Relaxed point defects in Sc2Mo3O12 (Ia-3d)

Each is one defect in a periodic cell, named by the atoms that it adds and removes. Nearby atoms may have rearranged, and its site needn't be the most stable one. Unless it was free, the lattice is the bulk crystal's, which may come from another functional.

One interstitial H atom (HMo12O48Sc8, charge +1), loosely relaxed in r2SCAN:
69
Lattice="6.562 6.562 -6.562 6.562 6.562 6.562 6.562 -6.562 -6.562" pbc="T T T"
O 12.524 0.514 -11.125
O 10.425 -1.337 -10.35
Mo 11.437 0.011 -9.831
O 10.4 1.355 -9.362
O 14.388 2.691 -9.189
O 11.782 3.826 -9.225
O 12.433 -0.497 -8.463
Mo 13.091 3.297 -8.164
O 9.32 4.03 -7.964
O 13.644 4.642 -7.172
O 8.454 -0.787 -7.119
O 12.531 2.003 -7.089
Mo 9.884 5.006 -6.606
Mo 9.801 -1.762 -6.542
Sc 12.959 0.035 -6.545
Sc 6.606 6.58 -6.477
O 11.058 -0.646 -5.99
O 7.023 1.885 -6.036
O 6.114 4.609 -5.981
O 8.564 6.028 -6.021
O 10.435 3.898 -5.348
O 9.296 -2.813 -5.223
Mo 6.604 3.235 -4.983
O 12.598 6.103 -4.662
O 7.194 -0.558 -4.647
O 13.404 0.794 -4.448
H 12.751 1.417 -3.994
O 7.987 3.689 -3.991
O 9.343 1.227 -3.859
O 5.287 2.768 -3.899
O 10.407 7.789 -3.793
Sc 9.946 3.19 -3.416
Mo 8.245 -0.052 -3.322
Sc 3.369 3.267 -3.257
Mo 11.534 6.518 -3.317
Sc 9.782 9.726 -3.25
O 11.964 2.544 -2.942
O 9.218 -1.416 -2.775
O 10.596 5.101 -2.841
O 14.509 3.78 -2.706
O 7.219 0.534 -2.012
O 12.54 7.051 -1.969
Mo 13.147 3.219 -1.752
O 9.482 2.708 -1.423
O 3.845 3.789 -1.299
O 10.263 9.091 -1.286
O 13.699 1.936 -0.684
O 12.518 4.512 -0.747
O 4.637 -0.504 -0.557
O 11.253 0.655 -0.489
O 8.402 7.058 -0.334
Sc 6.604 0.076 -0.05
Mo 9.907 1.707 -0.037
Sc 13.096 6.468 -0.033
Mo 9.803 8.059 0.061
O 8.561 0.682 0.448
O 11.136 6.995 0.507
O 6.101 2.046 0.583
O 7.004 4.775 0.849
O 10.363 2.769 1.302
O 9.355 9.082 1.431
Mo 6.541 3.31 1.731
O 7.895 2.794 2.734
O 9.152 5.335 2.659
O 5.186 3.693 2.79
Sc 9.849 3.32 3.255
Mo 8.149 6.595 3.304
O 9.211 7.832 3.894
O 7.212 5.99 4.625

One interstitial H atom (HMo12O48Sc8, atomic moments summing to 0.9 μB), loosely relaxed in r2SCAN:
69
Lattice="6.562 6.562 -6.562 6.562 6.562 6.562 6.562 -6.562 -6.562" pbc="T T T"
O 12.566 0.454 -11.174
O 10.481 -1.351 -10.324
Mo 11.501 0.002 -9.842
O 10.459 1.351 -9.405
O 14.41 2.704 -9.18
O 11.801 3.823 -9.221
O 12.498 -0.459 -8.446
Mo 13.101 3.3 -8.157
O 9.336 3.914 -7.909
O 13.643 4.652 -7.165
O 8.464 -0.734 -7.105
O 12.537 2.016 -7.079
Mo 9.87 4.957 -6.6
Mo 9.809 -1.729 -6.548
Sc 13.004 0.051 -6.499
O 11.08 -0.638 -5.992
O 7.068 1.868 -5.997
O 6.072 4.549 -5.994
O 8.537 5.965 -6.039
O 10.438 3.894 -5.304
O 9.297 -2.786 -5.231
Mo 6.602 3.22 -4.964
O 7.177 -0.579 -4.629
O 12.573 6.084 -4.646
O 13.352 0.797 -4.453
H 12.737 1.447 -4.012
O 7.97 3.727 -3.97
O 9.303 1.244 -3.86
O 5.3 2.735 -3.879
O 10.411 7.805 -3.816
Sc 9.922 3.207 -3.389
Mo 8.226 -0.047 -3.313
Sc 3.349 3.234 -3.257
Mo 11.511 6.524 -3.308
Sc 9.791 9.75 -3.272
O 11.929 2.602 -2.905
O 9.221 -1.396 -2.769
O 10.545 5.134 -2.813
O 14.5 3.8 -2.674
O 7.2 0.533 -2.001
O 12.519 7.051 -1.96
Mo 13.142 3.224 -1.726
O 9.44 2.689 -1.414
O 3.846 3.822 -1.298
O 10.313 9.102 -1.342
O 13.668 1.918 -0.678
O 12.532 4.525 -0.703
O 4.619 -0.54 -0.557
O 11.202 0.613 -0.5
O 8.432 7.125 -0.315
Sc 6.566 0.07 -0.041
Mo 9.877 1.678 -0.032
Sc 13.091 6.473 -0.018
Sc 13.147 13.067 -0.033
Mo 9.831 8.141 0.053
O 8.521 0.67 0.469
O 11.159 7.087 0.545
O 6.072 2.037 0.589
O 7.038 4.745 0.823
O 10.368 2.738 1.286
O 9.388 9.268 1.328
Mo 6.55 3.305 1.725
O 7.885 2.741 2.721
O 9.231 5.234 2.724
O 5.194 3.714 2.774
Sc 9.845 3.341 3.245
Mo 8.159 6.551 3.28
O 9.244 7.891 3.736
O 7.125 5.932 4.597

One interstitial H atom (HMo24O96Sc16, charge -1), relaxed in r2SCAN:
137
Lattice="0 0 -13.124 0 13.124 0 13.124 0 0" pbc="T T T"
Sc 0.013 0.015 -13.093
Mo 9.838 1.639 -13.119
Mo 3.312 4.935 -13.118
Mo 3.285 11.474 -13.097
O 8.518 0.593 -12.591
O 4.635 5.968 -12.566
O 11.171 7.119 -12.61
O 6.042 1.958 -12.516
O 7.091 4.61 -12.512
O 0.491 8.483 -12.512
O 12.604 11.153 -12.496
O 1.966 12.5 -12.537
O 10.354 2.671 -11.781
O 2.781 3.896 -11.792
O 9.337 9.199 -11.788
O 3.842 10.444 -11.773
Mo 6.567 3.283 -11.476
Mo -0.001 9.813 -11.478
O 0.622 6.016 -11.159
O 7.184 7.087 -11.166
O 5.965 12.604 -11.164
O 12.474 0.513 -11.137
O 3.888 1.327 -10.362
O 7.886 2.75 -10.434
O 5.244 3.806 -10.433
O 11.795 9.302 -10.424
O 1.345 10.325 -10.449
O 10.397 11.781 -10.364
O 9.243 5.221 -10.35
O 2.695 7.87 -10.347
Mo 4.925 0.001 -9.838
Sc 3.287 3.282 -9.841
Sc 9.841 3.261 -9.827
Mo 1.65 6.545 -9.83
Mo 8.209 6.555 -9.834
Sc 3.283 9.835 -9.841
Sc 9.855 9.822 -9.837
Mo 11.437 13.103 -9.824
O 10.405 1.31 -9.285
O 2.689 5.222 -9.294
O 9.248 7.874 -9.294
O 3.89 11.797 -9.311
O 1.337 2.756 -9.241
O 11.795 3.778 -9.231
O 5.239 9.318 -9.224
O 7.894 10.361 -9.247
O 5.967 0.532 -8.518
O 7.161 6.04 -8.514
O 0.607 7.062 -8.503
O 12.489 12.561 -8.521
Mo 0.006 3.261 -8.2
Mo 6.572 9.85 -8.199
O 3.821 2.688 -7.883
O 9.32 3.88 -7.874
O 2.747 9.254 -7.884
O 10.364 10.431 -7.877
O 12.611 1.923 -7.18
O 7.105 8.529 -7.16
O 6.057 11.184 -7.166
O 1.972 0.613 -7.123
O 0.517 4.583 -7.149
O 11.183 5.954 -7.088
O 4.616 7.204 -7.072
O 8.53 12.526 -7.086
Sc 6.577 0.02 -6.563
Mo 3.29 1.643 -6.563
Mo 9.85 4.928 -6.556
Sc 6.566 6.581 -6.554
Mo 9.849 11.481 -6.556
Sc 0.033 13.089 -6.574
Sc 0.012 6.543 -6.538
Mo 3.279 8.232 -6.549
O 4.624 0.607 -6.045
O 7.116 1.969 -5.992
O 6.041 4.623 -6.007
O 8.527 5.976 -6.044
O 1.959 7.179 -6.028
O 0.533 11.115 -6.036
O 11.18 12.513 -6.042
O 12.592 8.488 -5.94
O 2.762 2.681 -5.241
O 10.366 3.899 -5.223
O 3.795 9.29 -5.24
O 9.317 10.456 -5.222
Mo 6.582 3.305 -4.963
Mo 0.007 9.839 -4.939
O 0.646 0.423 -4.685
O 12.499 6.013 -4.597
O 5.977 7.099 -4.614
O 7.18 12.622 -4.611
O 5.27 2.774 -3.925
O 7.888 3.852 -3.916
O 1.331 9.318 -3.903
O 11.809 10.395 -3.908
O 9.227 1.36 -3.796
O 3.905 5.253 -3.805
O 10.47 7.921 -3.817
O 2.603 11.835 -3.686
Mo 8.209 0.021 -3.277
Sc 3.312 3.269 -3.265
Mo 4.924 6.591 -3.285
Mo 11.468 6.568 -3.275
Sc 3.251 9.948 -3.28
Sc 9.869 9.865 -3.271
Mo 1.586 0.147 -3.202
Sc 9.832 3.321 -3.247
O 2.877 1.306 -2.786
O 3.89 7.924 -2.798
O 9.262 11.825 -2.761
H 0.539 1.646 -2.743
O 10.368 5.296 -2.746
O 7.902 9.352 -2.68
O 5.241 10.394 -2.668
O 11.721 2.87 -2.627
O 1.425 3.83 -2.626
O 12.505 7.086 -1.95
O 7.164 0.527 -1.949
O 5.953 6.076 -1.94
O 0.646 12.586 -1.858
Mo 0.081 3.141 -1.689
Mo 6.57 9.863 -1.64
O 9.275 2.671 -1.311
O 3.872 3.909 -1.314
O 10.381 9.224 -1.325
O 2.765 10.411 -1.278
O 12.725 4.572 -0.664
O 6.059 8.534 -0.598
O 7.097 11.186 -0.598
O 11.161 0.603 -0.523
O 2.006 5.996 -0.514
O 8.524 7.152 -0.532
O 4.607 12.517 -0.507
O 0.498 1.976 -0.403
Sc 6.557 0.005 0.001
Sc 0.007 6.461 -0.027
Sc 6.567 6.572 -0.002
Mo 9.86 8.174 -0.002
